Relaxed point defects in Ga3AlN4 (Pm)

Each is one defect in a periodic cell, named by the atoms that it adds and removes. Nearby atoms may have rearranged, and its site needn't be the most stable one. Unless it was free, the lattice is the bulk crystal's, which may come from another functional.

Rh in place of one Ga atom (Al8Ga23N32Rh, atomic moments summing to 1.7 μB), relaxed in r2SCAN:
64
Lattice="-5.1353 6.3268 -5.4771 -5.1353 -6.3268 -5.4771 -5.1427 6.3268 5.4768" pbc="T T T"
N -8.337 -1.716 -8.357
N -8.335 1.717 -8.358
Ga -10.267 1.613 -8.264
Rh -7.804 0.002 -7.282
N -10.9 3.168 -7.311
Ga -7.696 3.193 -7.311
Ga -5.151 0.001 -5.464
Ga -10.271 3.157 -5.482
N -8.31 6.327 -5.453
N -8.308 3.165 -5.444
N -13.447 6.327 -5.45
N -8.326 0 -5.271
N -5.832 -4.744 -4.593
Al -7.698 -1.604 -4.55
N -5.812 -1.589 -4.572
N -10.969 1.588 -4.574
Al -7.698 1.605 -4.551
N -5.812 1.591 -4.572
Al -12.839 4.732 -4.62
N -10.952 4.744 -4.594
N -5.832 4.746 -4.593
Al -7.721 4.752 -4.586
N -8.323 -1.598 -2.773
Ga -5.132 -1.578 -2.755
N -3.185 -1.559 -2.796
Ga -10.271 1.584 -2.761
N -8.323 1.599 -2.773
Ga -5.132 1.579 -2.754
N -3.185 1.56 -2.796
Ga -10.297 4.738 -2.77
Ga -5.132 4.715 -2.787
N -8.328 4.768 -2.794
Ga -10.297 7.917 -2.77
N -8.327 7.887 -2.794
Ga -7.714 0.001 -1.841
N -5.765 0.001 -1.837
Ga -2.561 0.001 -1.835
Ga -2.561 3.136 -1.833
N -10.894 3.16 -1.834
Ga -7.714 3.181 -1.837
N -5.765 3.161 -1.834
N -10.924 6.328 -1.831
Ga -7.675 6.327 -1.836
N -5.685 6.328 -1.837
N -10.893 9.495 -1.834
Ga -7.714 9.474 -1.837
Ga -10.276 0.001 -0.003
Ga -5.135 0.001 -0.009
Ga -10.272 3.164 -0.005
N -8.314 3.18 0.013
Ga -5.136 3.172 -0.005
N -3.173 3.163 0.034
N -8.314 6.327 0.012
Ga -5.139 6.327 0.036
Ga -10.272 9.491 -0.005
N -8.314 9.475 0.013
Al -7.703 1.597 0.856
N -5.816 1.584 0.883
Al -2.586 1.576 0.891
Al -7.723 4.747 0.897
N -5.833 4.74 0.903
Al -7.723 7.908 0.897
Ga -5.135 4.745 2.716
N -5.753 6.328 3.64

Rh in place of one Ga atom (Al8Ga23N32Rh, charge +2), loosely relaxed in r2SCAN:
64
Lattice="-5.1353 6.3268 -5.4771 -5.1353 -6.3268 -5.4771 -5.1427 6.3268 5.4768" pbc="T T T"
N -8.306 -1.577 -8.279
N -8.374 1.592 -8.272
Rh -10.357 1.592 -8.24
Ga -7.703 -3.163 -7.316
Ga -7.703 -0.026 -7.296
N -10.886 3.189 -7.311
Ga -7.702 3.209 -7.296
N -13.437 6.331 -5.455
N -8.305 6.335 -5.452
Ga -10.237 0.012 -5.421
N -8.296 0.009 -5.445
Ga -10.238 3.171 -5.42
N -8.297 3.173 -5.446
N -5.807 -4.735 -4.607
Al -7.704 -1.578 -4.582
N -5.812 -1.571 -4.586
N -10.954 1.591 -4.587
Al -7.695 1.591 -4.577
N -5.811 1.592 -4.58
Al -12.841 4.75 -4.59
N -10.952 4.748 -4.592
Al -7.706 4.76 -4.581
N -5.814 4.754 -4.586
N -8.322 -1.568 -2.8
N -3.17 -1.566 -2.801
Ga -5.1 -1.516 -2.798
Ga -10.263 1.592 -2.761
N -8.317 1.591 -2.8
Ga -5.123 1.592 -2.77
N -3.179 1.592 -2.799
Ga -5.1 4.701 -2.799
Ga -10.277 4.756 -2.768
N -8.322 4.752 -2.798
Ga -10.263 7.918 -2.77
N -8.287 7.918 -2.796
N -10.9 6.348 -1.851
N -10.898 9.489 -1.852
Ga -7.706 0.014 -1.848
N -5.754 0.008 -1.833
Ga -2.567 0.021 -1.839
N -10.895 3.169 -1.839
Ga -7.706 3.169 -1.849
N -5.754 3.176 -1.834
Ga -7.764 6.319 -1.827
N -5.749 6.321 -1.834
Ga -7.767 9.518 -1.828
Ga -10.241 -0.044 -0.039
Ga -5.136 0.01 -0.002
Ga -10.24 3.227 -0.039
N -8.301 3.179 0.022
Ga -5.136 3.173 -0.003
N -3.169 3.174 0.026
N -8.312 6.335 0.029
Ga -10.28 6.35 -0.009
Ga -10.28 9.488 -0.009
N -8.312 9.499 0.028
Al -7.716 1.592 0.851
N -5.827 1.592 0.906
Al -2.622 1.591 0.878
Al -7.703 4.759 0.889
N -5.815 4.761 0.885
Al -7.714 7.917 0.895
Ga -5.141 4.757 2.71
N -5.76 6.343 3.638

Rh in place of one Ga atom (Al8Ga23N32Rh, charge -2, atomic moments summing to 1.8 μB), loosely relaxed in r2SCAN:
64
Lattice="-5.1353 6.3268 -5.4771 -5.1353 -6.3268 -5.4771 -5.1427 6.3268 5.4768" pbc="T T T"
N -8.357 -1.687 -8.412
N -8.355 1.685 -8.405
Ga -10.24 1.572 -8.26
Ga -7.708 -3.097 -7.328
Ga -7.708 3.104 -7.33
N -10.886 3.155 -7.318
Rh -7.83 -0.012 -6.995
Ga -5.17 0 -5.511
Ga -10.27 3.155 -5.488
N -8.309 6.327 -5.458
N -8.311 3.171 -5.447
N -8.444 0.005 -5.012
N -5.829 -4.749 -4.612
Al -7.707 -1.599 -4.556
N -5.81 -1.591 -4.567
N -10.986 1.605 -4.573
N -5.809 1.592 -4.568
Al -12.846 4.74 -4.621
N -10.953 4.744 -4.611
Al -7.71 4.748 -4.601
N -5.829 4.75 -4.612
Al -7.705 1.604 -4.549
N -8.314 -1.628 -2.75
Ga -5.119 -1.59 -2.761
N -3.176 -1.571 -2.782
Ga -10.265 1.596 -2.772
Ga -5.119 1.592 -2.76
N -3.176 1.573 -2.783
N -8.307 4.748 -2.823
Ga -10.281 4.759 -2.778
Ga -5.106 4.756 -2.783
Ga -10.284 7.896 -2.777
N -8.31 7.906 -2.823
N -8.315 1.631 -2.748
Ga -7.714 0.001 -1.872
N -5.757 0.001 -1.851
N -10.757 6.327 -1.867
Ga -2.555 0.002 -1.843
N -10.896 3.171 -1.846
Ga -7.696 3.199 -1.836
N -5.751 3.174 -1.841
Ga -7.731 6.328 -1.841
N -5.776 6.327 -1.84
N -10.896 9.486 -1.848
Ga -7.697 9.455 -1.839
Ga -10.264 0.001 -0.019
N -8.304 0.001 -0.007
Ga -5.138 0.002 -0.015
Ga -10.274 3.169 -0.015
N -8.314 3.19 0.003
Ga -5.135 3.174 -0.011
N -3.177 3.154 0.031
N -8.309 6.328 0.039
Ga -5.161 6.327 0.022
Ga -10.275 9.487 -0.017
N -8.315 9.465 0.001
Al -7.711 1.589 0.86
N -5.818 1.586 0.866
Al -2.575 1.579 0.878
Al -7.731 4.745 0.905
N -5.851 4.724 0.905
Al -7.73 7.911 0.905
Ga -5.128 4.735 2.705
N -5.745 6.329 3.622

Rh in place of one Ga atom (Al8Ga23N32Rh, charge -4), loosely relaxed in r2SCAN:
64
Lattice="-5.1353 6.3268 -5.4771 -5.1353 -6.3268 -5.4771 -5.1427 6.3268 5.4768" pbc="T T T"
N -8.387 -1.892 -8.636
N -8.371 1.686 -8.347
Ga -10.248 1.564 -8.238
Ga -7.714 3.121 -7.325
N -10.883 3.182 -7.327
Ga -7.696 -2.971 -7.229
Rh -8.056 -0.516 -7.01
Ga -10.147 -0.06 -5.609
Ga -5.205 0.015 -5.483
Ga -10.26 3.139 -5.494
N -8.303 6.307 -5.451
N -8.295 3.195 -5.441
N -8.337 0.126 -4.978
Al -7.722 -1.576 -4.715
Al -12.815 4.72 -4.727
N -5.817 -4.752 -4.609
N -5.806 -1.597 -4.564
N -10.955 1.577 -4.606
N -5.781 1.641 -4.553
N -10.932 4.747 -4.633
Al -7.697 4.755 -4.569
N -5.824 4.77 -4.576
Al -7.669 1.677 -4.501
N -8.297 -1.608 -2.811
Ga -5.113 -1.574 -2.771
N -3.165 -1.558 -2.773
Ga -10.256 1.591 -2.801
N -3.139 1.591 -2.759
N -8.35 4.741 -2.811
Ga -10.339 4.766 -2.76
Ga -10.329 7.9 -2.759
N -8.371 7.913 -2.828
Ga -5.071 1.642 -2.747
N -8.303 1.667 -2.72
Ga -5.03 4.837 -2.646
Ga -7.7 0.015 -1.915
N -5.738 0.025 -1.86
N -5.963 6.408 -1.872
Ga -7.695 9.461 -1.911
Ga -2.543 0.021 -1.838
N -10.869 3.147 -1.842
Ga -7.69 3.225 -1.802
N -5.758 3.184 -1.815
N -10.751 6.337 -1.832
Ga -7.857 6.349 -1.817
N -10.901 9.512 -1.837
N -8.288 9.442 -0.085
Ga -10.261 -0.008 -0.009
N -8.296 0.01 -0.039
Ga -5.131 0.015 -0.015
Ga -10.269 3.169 -0.011
N -8.306 3.195 0.04
Ga -5.126 3.169 0.007
Ga -10.244 9.531 0.002
N -3.207 3.039 0.123
N -8.345 6.334 0.086
Al -2.567 1.529 0.918
Al -7.735 1.576 0.908
N -5.851 1.572 0.882
N -5.835 4.742 0.895
Al -7.712 4.766 0.916
Al -7.704 7.926 0.91
Ga -5.107 4.747 2.682
N -5.729 6.328 3.621

Rh in place of one Ga atom (Al8Ga23N32Rh, charge -3, atomic moments summing to 0.9 μB), loosely relaxed in r2SCAN:
64
Lattice="-5.1353 6.3268 -5.4771 -5.1353 -6.3268 -5.4771 -5.1427 6.3268 5.4768" pbc="T T T"
N -8.565 -1.926 -8.615
N -8.358 1.681 -8.331
Ga -10.229 1.573 -8.235
Ga -12.826 3.154 -7.373
Ga -7.676 -2.993 -7.251
Rh -7.717 -0.539 -7.314
Ga -7.708 3.128 -7.324
N -10.884 3.173 -7.314
Ga -10.226 0.021 -5.49
Ga -10.269 3.162 -5.48
Ga -5.122 0.029 -5.435
N -8.311 3.179 -5.444
N -8.324 6.328 -5.448
N -8.343 0.082 -5.238
Al -7.698 -1.555 -4.701
Al -12.854 4.744 -4.66
N -5.827 -4.751 -4.586
N -5.794 -1.58 -4.558
N -10.967 1.605 -4.574
Al -7.69 1.62 -4.559
N -10.958 4.748 -4.603
Al -7.753 4.755 -4.581
N -5.886 4.764 -4.627
N -5.793 1.629 -4.54
N -8.293 -1.587 -2.829
Ga -5.113 -1.578 -2.754
N -3.165 -1.559 -2.772
Ga -10.253 1.582 -2.772
N -8.306 1.614 -2.775
N -8.352 4.755 -2.796
Ga -5.206 4.76 -2.776
N -8.318 7.9 -2.809
Ga -5.088 1.635 -2.731
N -3.147 1.596 -2.75
Ga -10.394 4.793 -2.71
Ga -10.287 7.915 -2.746
Ga -7.695 0.008 -1.886
N -5.741 0.018 -1.841
Ga -2.553 0.02 -1.832
N -10.839 3.12 -1.823
Ga -7.741 3.19 -1.819
N -5.801 3.174 -1.803
Ga -7.765 6.335 -1.81
N -5.811 6.346 -1.826
N -10.719 6.395 -1.76
N -10.892 9.517 -1.842
N -8.296 9.464 -0.069
Ga -10.276 0.002 -0.01
N -8.312 0.016 -0.025
Ga -5.148 0.013 0.004
Ga -10.263 3.167 0.009
N -8.303 3.185 0.042
Ga -5.149 3.165 0.014
Ga -10.258 9.516 -0.005
N -3.216 3.105 0.104
N -8.288 6.34 0.086
Al -7.727 1.571 0.925
N -5.839 1.58 0.904
Al -2.579 1.563 0.905
Al -7.705 4.755 0.922
N -5.822 4.757 0.898
Al -7.714 7.946 0.925
Ga -5.106 4.75 2.698
N -5.742 6.325 3.628

Rh in place of one Ga atom (Al8Ga23N32Rh, charge -1, atomic moments summing to 2.6 μB), loosely relaxed in r2SCAN:
64
Lattice="-5.1353 6.3268 -5.4771 -5.1353 -6.3268 -5.4771 -5.1427 6.3268 5.4768" pbc="T T T"
N -8.38 -1.72 -8.363
N -8.379 1.72 -8.362
Ga -10.28 1.59 -8.252
Rh -7.701 -0.001 -7.277
N -10.9 3.17 -7.308
Ga -7.711 3.165 -7.321
Ga -10.274 3.159 -5.481
N -8.31 3.162 -5.445
N -13.446 6.327 -5.45
N -8.316 6.327 -5.449
N -8.385 0.001 -5.244
N -5.831 -4.744 -4.603
Al -7.718 -1.583 -4.558
N -5.822 -1.581 -4.574
N -10.974 1.597 -4.571
Al -7.718 1.585 -4.558
N -5.822 1.582 -4.574
Al -12.853 4.731 -4.599
N -10.959 4.742 -4.588
Al -7.713 4.745 -4.594
N -5.831 4.746 -4.603
N -8.325 -1.598 -2.766
Ga -5.135 -1.582 -2.759
N -3.188 -1.56 -2.791
Ga -10.274 1.587 -2.763
N -8.325 1.6 -2.766
Ga -5.135 1.584 -2.758
N -3.188 1.561 -2.791
Ga -10.259 4.742 -2.77
N -8.298 4.741 -2.812
Ga -5.144 4.738 -2.775
Ga -10.259 7.913 -2.77
N -8.298 7.914 -2.812
Ga -7.717 0.001 -1.839
N -5.765 0.001 -1.836
Ga -2.567 0.001 -1.835
N -10.9 3.167 -1.84
Ga -7.706 3.176 -1.835
N -5.764 3.159 -1.831
Ga -2.576 3.163 -1.844
N -10.705 6.328 -1.841
Ga -7.719 6.327 -1.839
N -5.758 6.328 -1.836
N -10.9 9.489 -1.84
Ga -7.706 9.479 -1.836
Ga -10.273 0.001 -0.006
Ga -5.146 0.001 -0.001
Ga -10.28 3.17 -0.008
N -8.32 3.184 0.012
Ga -5.139 3.169 -0.004
N -3.175 3.166 0.032
Ga -10.265 6.328 0.001
N -8.29 6.327 0.041
Ga -5.154 6.328 0.015
Ga -10.28 9.485 -0.008
N -8.319 9.471 0.011
Al -7.718 1.598 0.879
N -5.824 1.586 0.889
Al -2.577 1.583 0.883
Al -7.72 4.745 0.904
N -5.838 4.732 0.906
Al -7.72 7.911 0.904
Ga -5.138 4.742 2.714
N -5.758 6.328 3.637

Rh in place of one Ga atom (Al8Ga23N32Rh, charge +1, atomic moments summing to 0.8 μB), loosely relaxed in r2SCAN:
64
Lattice="-5.1353 6.3268 -5.4771 -5.1353 -6.3268 -5.4771 -5.1427 6.3268 5.4768" pbc="T T T"
N -8.32 -1.609 -8.346
Ga -10.297 1.599 -8.269
N -8.32 1.612 -8.345
Ga -7.68 -3.181 -7.305
Rh -7.825 0.001 -7.28
N -10.888 3.162 -7.318
Ga -7.68 3.184 -7.305
Ga -5.144 0.001 -5.455
Ga -10.263 3.156 -5.487
N -8.3 3.158 -5.452
N -13.443 6.328 -5.471
N -8.301 6.328 -5.462
N -8.303 0.002 -5.312
N -5.824 -4.744 -4.599
N -5.802 -1.59 -4.575
N -10.959 1.59 -4.579
N -5.802 1.593 -4.575
N -10.941 4.747 -4.601
N -5.824 4.748 -4.6
Al -12.82 4.751 -4.65
Al -7.716 4.754 -4.593
Al -7.681 -1.616 -4.539
Al -7.68 1.62 -4.54
N -8.318 -1.595 -2.779
Ga -5.126 -1.58 -2.758
N -3.176 -1.584 -2.799
Ga -10.266 1.585 -2.765
N -8.317 1.598 -2.779
Ga -5.126 1.583 -2.758
N -3.177 1.587 -2.799
Ga -10.288 4.736 -2.782
Ga -5.162 4.731 -2.792
N -8.326 4.767 -2.796
Ga -10.288 7.92 -2.782
N -8.325 7.889 -2.795
Ga -7.701 0.002 -1.853
N -5.751 0.002 -1.846
Ga -2.554 0.002 -1.84
N -10.887 3.168 -1.84
Ga -7.708 3.18 -1.837
N -5.752 3.168 -1.841
N -10.955 6.328 -1.827
Ga -7.685 6.328 -1.835
N -5.698 6.328 -1.834
N -10.887 9.489 -1.841
Ga -7.709 9.476 -1.837
Ga -10.272 0.002 -0.017
Ga -5.12 0.002 -0.021
Ga -10.265 3.164 -0.008
N -8.306 3.17 0.022
Ga -5.128 3.174 -0.01
N -3.165 3.172 0.025
N -8.314 6.328 0.015
Ga -5.153 6.329 0.035
Ga -10.265 9.493 -0.009
N -8.306 9.486 0.022
Al -7.685 1.579 0.828
N -5.805 1.583 0.876
Al -2.58 1.576 0.884
Al -7.714 4.744 0.89
N -5.824 4.741 0.898
Al -7.714 7.912 0.891
Ga -5.131 4.746 2.712
N -5.752 6.328 3.63

Rh in place of one Ga atom (Al8Ga23N32Rh, charge +4, atomic moments summing to 1.7 μB), loosely relaxed in r2SCAN:
64
Lattice="-5.1353 6.3268 -5.4771 -5.1353 -6.3268 -5.4771 -5.1427 6.3268 5.4768" pbc="T T T"
N -8.315 -1.583 -8.275
N -8.43 1.584 -8.27
Rh -10.333 1.582 -8.235
Ga -7.695 -0.072 -7.265
N -10.878 3.151 -7.333
Ga -7.696 3.237 -7.266
Ga -5.133 0.019 -5.476
Ga -5.133 3.147 -5.476
N -13.447 6.322 -5.454
Ga -10.27 6.327 -5.473
Ga -10.242 0.004 -5.395
N -8.307 0.003 -5.443
Ga -10.242 3.162 -5.397
N -8.307 3.164 -5.443
N -8.307 6.329 -5.449
N -5.801 -4.741 -4.558
Al -7.715 -1.591 -4.577
N -5.823 -1.578 -4.583
N -10.961 1.583 -4.586
Al -7.701 1.584 -4.574
N -5.815 1.584 -4.572
Al -12.841 4.743 -4.588
N -10.954 4.741 -4.592
N -5.823 4.746 -4.583
Al -7.715 4.758 -4.577
N -8.324 -1.577 -2.792
N -3.179 -1.577 -2.799
Ga -5.103 -1.507 -2.804
Ga -10.262 1.583 -2.758
N -8.321 1.583 -2.797
Ga -5.123 1.581 -2.76
N -3.185 1.583 -2.796
Ga -10.278 4.745 -2.769
N -8.324 4.743 -2.793
Ga -5.103 4.671 -2.804
Ga -10.28 7.909 -2.768
N -8.316 7.91 -2.789
Ga -7.712 0.006 -1.851
Ga -7.712 3.16 -1.852
N -5.74 6.342 -1.855
N -5.764 -0.002 -1.831
Ga -2.571 0.019 -1.83
Ga -2.571 3.148 -1.829
N -10.904 3.158 -1.835
N -5.763 3.167 -1.832
N -10.912 6.337 -1.844
Ga -7.805 6.318 -1.825
N -10.913 9.483 -1.844
Ga -7.804 9.502 -1.824
Ga -10.239 3.24 -0.048
N -8.311 3.172 0.022
Ga -5.134 3.165 0.004
N -3.171 3.164 0.029
N -8.313 6.328 0.033
N -8.313 9.493 0.034
Ga -10.239 12.581 -0.048
Al -7.714 1.583 0.813
N -5.841 1.583 0.907
Al -2.654 1.584 0.89
Al -7.705 4.751 0.888
N -5.817 4.751 0.884
Al -7.717 7.911 0.895
Ga -5.142 4.748 2.708
N -5.768 6.336 3.642

Rh in place of one Ga atom (Al8Ga23N32Rh, charge +3, atomic moments summing to 0.9 μB), loosely relaxed in r2SCAN:
64
Lattice="-5.1353 6.3268 -5.4771 -5.1353 -6.3268 -5.4771 -5.1427 6.3268 5.4768" pbc="T T T"
N -8.299 -1.574 -8.283
N -8.399 1.592 -8.278
Rh -10.341 1.593 -8.226
Ga -7.698 -3.167 -7.312
Ga -7.688 -0.045 -7.28
N -10.864 3.183 -7.338
Ga -7.69 3.23 -7.28
N -13.433 6.333 -5.459
N -8.3 6.339 -5.452
Ga -10.234 0.012 -5.41
N -8.296 0.011 -5.449
Ga -10.235 3.172 -5.41
N -8.297 3.175 -5.448
N -5.806 -4.734 -4.575
Al -7.703 -1.581 -4.584
N -5.81 -1.57 -4.594
N -10.951 1.592 -4.594
Al -7.689 1.593 -4.578
N -5.806 1.593 -4.583
N -10.944 4.749 -4.598
Al -12.832 4.754 -4.596
Al -7.702 4.768 -4.583
N -5.81 4.756 -4.594
N -8.315 -1.564 -2.801
N -3.167 -1.566 -2.806
Ga -5.095 -1.497 -2.813
Ga -10.255 1.592 -2.768
N -8.314 1.594 -2.805
Ga -5.12 1.594 -2.772
N -3.175 1.593 -2.803
Ga -5.091 4.683 -2.813
Ga -10.269 4.756 -2.773
N -8.314 4.752 -2.8
Ga -10.266 7.921 -2.779
N -8.293 7.92 -2.792
Ga -7.7 0.02 -1.852
Ga -7.698 3.169 -1.852
N -10.897 6.348 -1.854
N -5.728 6.328 -1.862
N -10.9 9.493 -1.854
N -5.751 0.009 -1.837
Ga -2.563 0.028 -1.834
N -10.892 3.166 -1.84
N -5.749 3.177 -1.836
Ga -7.78 6.322 -1.828
Ga -7.784 9.519 -1.829
Ga -10.228 -0.05 -0.047
Ga -5.131 0.013 -0.007
Ga -10.229 3.236 -0.048
N -8.298 3.181 0.018
Ga -5.129 3.173 -0.006
N -3.163 3.174 0.024
N -8.303 6.337 0.026
Ga -10.271 6.355 -0.013
Ga -10.27 9.484 -0.013
N -8.302 9.502 0.026
Al -7.71 1.594 0.83
N -5.827 1.593 0.902
Al -2.631 1.594 0.883
Al -7.697 4.759 0.883
N -5.809 4.763 0.88
Al -7.709 7.92 0.893
Ga -5.135 4.758 2.704
N -5.758 6.348 3.638

Rh in place of one Ga atom (Al8Ga23N32Rh, charge +2), loosely relaxed in HSE06:
64
Lattice="-5.1353 6.3268 -5.4771 -5.1353 -6.3268 -5.4771 -5.1427 6.3268 5.4768" pbc="T T T"
N -8.309 -1.57 -8.262
Ga -10.33 1.595 -8.256
N -8.31 1.569 -8.261
Rh -7.78 -0.001 -7.329
N -10.896 3.165 -7.322
Ga -7.671 3.214 -7.287
N -8.304 0 -5.481
Ga -5.133 -0.001 -5.451
Ga -10.27 3.161 -5.494
N -8.306 3.168 -5.458
N -13.445 6.326 -5.462
N -8.302 6.326 -5.466
N -5.814 -4.746 -4.592
Al -7.678 -1.632 -4.571
N -5.802 -1.587 -4.59
N -10.95 1.586 -4.589
Al -7.678 1.631 -4.572
N -5.802 1.586 -4.59
N -10.941 4.747 -4.594
N -5.814 4.745 -4.593
Al -12.816 4.754 -4.644
Al -7.715 4.758 -4.587
N -8.318 -1.577 -2.811
Ga -5.133 -1.58 -2.763
N -3.18 -1.592 -2.803
Ga -10.268 1.573 -2.771
N -8.318 1.575 -2.812
Ga -5.133 1.579 -2.763
N -3.18 1.592 -2.803
Ga -10.273 4.713 -2.792
Ga -5.194 4.731 -2.779
N -8.327 4.754 -2.79
Ga -10.274 7.939 -2.791
N -8.327 7.899 -2.789
Ga -7.7 -0.001 -1.855
N -5.754 0 -1.848
Ga -2.562 -0.001 -1.846
Ga -2.536 3.112 -1.81
N -10.886 3.16 -1.844
Ga -7.715 3.159 -1.843
N -5.76 3.161 -1.845
N -10.981 6.326 -1.848
Ga -7.714 6.326 -1.84
N -5.735 6.326 -1.846
N -10.886 9.492 -1.843
Ga -7.715 9.494 -1.843
Ga -5.12 0 -0.024
Ga -10.265 3.157 -0.011
N -8.309 3.15 0.028
Ga -5.135 3.165 -0.017
N -3.171 3.157 0.02
N -8.317 6.326 0.011
Ga -5.196 6.326 0.003
Ga -10.265 9.495 -0.011
N -8.308 9.502 0.028
Al -7.681 1.572 0.834
N -5.807 1.579 0.883
Al -2.579 1.568 0.89
Al -7.714 4.737 0.886
N -5.815 4.74 0.888
Al -7.714 7.916 0.886
Ga -5.133 4.753 2.706
N -5.76 6.326 3.63
Ga -5.141 6.326 5.459

Rh in place of one Ga atom (Al8Ga23N32Rh, charge +1, atomic moments summing to 0.8 μB), loosely relaxed in HSE06:
64
Lattice="-5.1353 6.3268 -5.4771 -5.1353 -6.3268 -5.4771 -5.1427 6.3268 5.4768" pbc="T T T"
N -8.312 -1.584 -8.327
Ga -10.294 1.596 -8.265
N -8.313 1.588 -8.326
Ga -7.684 -3.174 -7.306
Rh -7.811 0.002 -7.285
N -10.889 3.159 -7.32
Ga -7.684 3.177 -7.306
Ga -5.143 0.002 -5.461
Ga -10.266 3.158 -5.489
N -8.302 3.161 -5.455
N -13.442 6.329 -5.474
N -8.302 6.328 -5.465
N -8.304 0.002 -5.337
N -5.817 -4.746 -4.597
N -5.799 -1.588 -4.579
N -10.956 1.59 -4.579
N -5.799 1.591 -4.579
N -10.937 4.748 -4.596
N -5.817 4.748 -4.596
Al -12.821 4.755 -4.639
Al -7.714 4.755 -4.59
Al -7.684 -1.612 -4.549
Al -7.684 1.615 -4.549
N -8.317 -1.595 -2.784
Ga -5.129 -1.581 -2.759
N -3.178 -1.59 -2.794
Ga -10.267 1.584 -2.764
N -8.317 1.598 -2.784
Ga -5.129 1.584 -2.759
N -3.178 1.593 -2.794
Ga -10.283 4.74 -2.779
Ga -5.158 4.734 -2.788
N -8.322 4.764 -2.791
Ga -10.283 7.917 -2.779
N -8.322 7.892 -2.791
Ga -7.705 0.001 -1.857
N -5.755 0.002 -1.848
Ga -2.56 0.002 -1.845
N -10.891 3.171 -1.843
Ga -7.71 3.175 -1.836
N -5.753 3.17 -1.843
N -10.969 6.328 -1.831
Ga -7.691 6.329 -1.835
N -5.7 6.328 -1.832
N -10.891 9.485 -1.843
Ga -7.71 9.481 -1.836
Ga -10.272 0.001 -0.019
Ga -5.123 0.002 -0.023
Ga -10.267 3.163 -0.011
N -8.307 3.164 0.022
Ga -5.131 3.172 -0.012
N -3.167 3.169 0.022
N -8.312 6.328 0.015
Ga -5.152 6.328 0.035
Ga -10.267 9.493 -0.011
N -8.306 9.493 0.022
Al -7.686 1.575 0.839
N -5.802 1.582 0.881
Al -2.578 1.575 0.887
Al -7.715 4.741 0.893
N -5.82 4.739 0.898
Al -7.715 7.917 0.893
Ga -5.131 4.745 2.714
N -5.757 6.328 3.629

Rh in place of one Ga atom (Al8Ga23N32Rh, atomic moments summing to 1.7 μB), loosely relaxed in HSE06:
64
Lattice="-5.1353 6.3268 -5.4771 -5.1353 -6.3268 -5.4771 -5.1427 6.3268 5.4768" pbc="T T T"
N -8.334 -1.699 -8.344
Ga -10.266 1.607 -8.26
N -8.333 1.7 -8.344
Rh -7.799 0.002 -7.294
N -10.901 3.165 -7.312
Ga -7.699 3.182 -7.311
Ga -5.149 0.001 -5.471
Ga -10.273 3.159 -5.484
N -13.446 6.328 -5.456
N -8.312 6.328 -5.455
Ga -10.273 0.001 -5.443
N -8.31 3.167 -5.446
N -8.322 0 -5.3
N -5.825 -4.746 -4.591
Al -7.7 -1.599 -4.559
N -5.807 -1.587 -4.575
N -10.965 1.589 -4.574
Al -7.7 1.6 -4.559
N -5.807 1.588 -4.575
Al -12.841 4.735 -4.61
N -10.948 4.745 -4.588
N -5.826 4.747 -4.591
Al -7.719 4.753 -4.582
N -8.32 -1.598 -2.777
Ga -5.131 -1.58 -2.755
N -3.183 -1.565 -2.787
Ga -10.268 1.585 -2.76
N -8.32 1.6 -2.777
Ga -5.131 1.582 -2.755
N -3.183 1.566 -2.787
Ga -10.295 4.745 -2.765
Ga -5.131 4.721 -2.782
N -8.327 4.764 -2.79
Ga -10.294 7.912 -2.765
N -8.326 7.891 -2.79
Ga -7.715 0.001 -1.846
N -5.764 0.001 -1.84
Ga -2.565 0.001 -1.837
Ga -2.564 3.146 -1.834
N -10.896 3.164 -1.837
Ga -7.715 3.178 -1.836
N -5.766 3.164 -1.835
N -10.941 6.329 -1.83
Ga -7.688 6.328 -1.834
N -5.696 6.328 -1.833
N -10.895 9.492 -1.837
Ga -7.714 9.477 -1.837
Ga -10.275 0.001 -0.007
Ga -5.138 0.001 -0.011
Ga -10.273 3.162 -0.007
N -8.314 3.175 0.011
Ga -5.138 3.17 -0.007
N -3.175 3.16 0.031
N -8.312 6.328 0.017
Ga -10.273 9.493 -0.007
N -8.314 9.48 0.011
Al -7.705 1.593 0.867
N -5.812 1.583 0.888
Al -2.583 1.576 0.895
Al -7.724 4.743 0.9
N -5.829 4.739 0.903
Al -7.724 7.913 0.9
Ga -5.133 4.744 2.717
N -5.757 6.328 3.637

Rh in place of one Ga atom (Al8Ga23N32Rh, charge -1, atomic moments summing to 2.6 μB), loosely relaxed in HSE06:
64
Lattice="-5.1353 6.3268 -5.4771 -5.1353 -6.3268 -5.4771 -5.1427 6.3268 5.4768" pbc="T T T"
N -8.379 -1.71 -8.351
N -8.379 1.711 -8.351
Ga -10.276 1.589 -8.248
Rh -7.703 0 -7.292
N -10.903 3.168 -7.309
Ga -7.711 3.157 -7.321
Ga -10.276 3.161 -5.483
N -13.446 6.328 -5.458
N -8.317 6.328 -5.452
N -8.312 3.164 -5.449
N -8.381 0.001 -5.273
N -5.827 -4.748 -4.599
Al -7.718 -1.577 -4.569
N -5.815 -1.584 -4.573
N -10.971 1.596 -4.574
Al -7.718 1.579 -4.569
N -5.815 1.585 -4.572
Al -12.856 4.735 -4.588
N -10.955 4.744 -4.585
Al -7.713 4.745 -4.591
N -5.827 4.75 -4.599
N -8.321 -1.599 -2.773
Ga -5.132 -1.584 -2.757
N -3.183 -1.564 -2.78
Ga -10.27 1.586 -2.766
N -8.321 1.6 -2.773
Ga -5.132 1.585 -2.756
N -3.184 1.566 -2.78
Ga -10.264 4.746 -2.764
N -8.301 4.738 -2.809
Ga -5.141 4.74 -2.771
Ga -10.264 7.909 -2.764
N -8.301 7.917 -2.809
Ga -7.717 0.001 -1.846
N -5.765 0.001 -1.839
Ga -2.568 0.001 -1.835
N -10.899 3.163 -1.84
Ga -7.709 3.173 -1.836
N -5.767 3.16 -1.832
Ga -2.576 3.171 -1.844
N -10.719 6.328 -1.837
Ga -7.734 6.328 -1.836
N -5.769 6.328 -1.836
N -10.899 9.492 -1.84
Ga -7.709 9.482 -1.836
Ga -10.274 0.001 -0.009
Ga -5.148 0.001 -0.004
Ga -10.279 3.166 -0.007
N -8.317 3.178 0.009
Ga -5.14 3.168 -0.006
N -3.177 3.164 0.028
Ga -10.267 6.328 0
N -8.291 6.328 0.047
Ga -5.149 6.328 0.012
Ga -10.279 9.489 -0.007
N -8.318 9.477 0.008
Al -7.721 1.594 0.889
N -5.82 1.584 0.891
Al -2.577 1.584 0.886
Al -7.722 4.74 0.908
N -5.836 4.732 0.903
Al -7.722 7.915 0.908
Ga -5.135 4.742 2.711
N -5.758 6.328 3.633
